Relaxed crystal structures

AgAsSe3F6 (C2/m), relaxed in r2SCAN+rVV10:
{"group": "C2/m", "cell": {"a": 9.196, "b": 15.287, "c": 5.228, "beta": 92.59}, "sites": [["Ag", "2a", 0, 0, 0], ["Ag", "2d", 0, 0.5, 0.5], ["As", "4g", 0, 0.3244, 0], ["Se", "4i", 0.2249, 0, 0.6195], ["Se", "8j", 0.1099, 0.1184, 0.3949], ["F", "8j", 0.099, 0.3278, 0.2906], ["F", "8j", 0.1123, 0.2445, 0.8837], ["F", "8j", 0.1148, 0.4066, 0.887]]}

Ag3SeF2 (Immm), relaxed in r2SCAN+rVV10:
{"group": "Immm", "cell": {"a": 3.427, "b": 5.204, "c": 11.028}, "sites": [["Ag", "2a", 0, 0, 0], ["Ag", "4i", 0, 0, 0.3213], ["Se", "2d", 0.5, 0, 0.5], ["F", "4j", 0.5, 0, 0.1814]]}

Ag3SeF2 (P21/c), relaxed in r2SCAN+rVV10:
{"group": "P2_1/c", "cell": {"a": 5.585, "b": 12.525, "c": 6.684, "beta": 123.23}, "sites": [["Ag", "4e", 0.3408, -0.0247, 0.6146], ["Ag", "4e", 0.2924, 0.2017, 0.2313], ["Ag", "4e", 0.1788, 0.8003, 0.2688], ["Se", "4e", 0.1552, 0.0457, 0.9566], ["F", "4e", 1.0875, 0.3703, 0.9702], ["F", "4e", 0.5829, 0.174, -0.0312]]}

Ag(AsF6)F (Pnma), relaxed in r2SCAN+rVV10:
{"group": "Pnma", "cell": {"a": 7.555, "b": 6.994, "c": 9.634}, "sites": [["Ag", "4c", 0.1391, 0.25, 0.2422], ["As", "4c", 0.3089, 0.25, 0.5626], ["F", "4c", 0.0209, 0.25, 0.0121], ["F", "4c", 0.1032, 0.25, 0.634], ["F", "4c", 0.3926, 0.25, 0.177], ["F", "8d", 0.119, 0.574, 0.1773], ["F", "8d", 0.2456, 0.0751, 0.4417]]}
